Relaxed surfaces of PdAu2 (Immm)

Miller indices refer to the conventional cell with roughly a = 2.9 Å, b = 8.6 Å, c = 4.0 Å. A slab's termination, or an adsorbate's site, needn't be the most stable one. Unless it was free, the lattice is the bulk crystal's, which may come from another functional.

A (101) slab (8 Au and 4 Pd atoms), relaxed in RPBE:
12
Lattice="5.0241 0 0 -2.512 4.3698 0 0 0 21.4545" pbc="T T F"
Au 2.609 1.447 7.096
Au 0.097 2.923 7.096
Pd 0.086 0 7.172
Pd 3.309 0 9.521
Au 0.804 1.443 9.535
Au 3.316 2.927 9.535
Pd 1.509 0 11.933
Au 4.015 1.443 11.92
Au 1.503 2.927 11.92
Pd 4.733 0 14.282
Au 2.209 1.447 14.359
Au -0.303 2.923 14.359

A (101) slab with OH added as an adsorbate (8 Au, 1 H, 1 O and 4 Pd atoms), relaxed in RPBE with the first 6 atoms held:
14
Lattice="5.0241 0 0 -2.512 4.3698 0 0 0 21.4545" pbc="T T F"
Au 2.609 1.447 5.846
Au 0.097 2.923 5.846
Pd 0.086 0 5.922
Pd 3.309 0 8.271
Au 0.804 1.443 8.285
Au 3.316 2.927 8.285
Au 3.934 1.424 10.687
Au 1.423 2.941 10.687
Pd -1.1 4.368 10.656
Au 1.968 1.438 13.069
Au -0.544 2.925 13.069
Pd 1.946 4.366 13.171
O 2.066 4.359 15.163
H 1.162 4.357 15.53

A (101) slab with OH added as an adsorbate (8 Au, 1 H, 1 O and 4 Pd atoms), relaxed in RPBE with the first 6 atoms held:
14
Lattice="5.0241 0 0 -2.512 4.3698 0 0 0 21.4545" pbc="T T F"
Au 2.609 1.447 5.846
Au 0.097 2.923 5.846
Pd 0.086 0 5.922
Pd 3.309 0 8.271
Au 0.804 1.443 8.285
Au 3.316 2.927 8.285
Au 3.985 1.461 10.667
Au 1.452 2.971 10.678
Pd -1.057 4.347 10.674
Au 2.023 1.459 12.972
Pd 4.499 0.025 13.1
Au -0.538 2.977 13.178
O -0.392 1.232 14.854
H 3.768 1.231 15.305
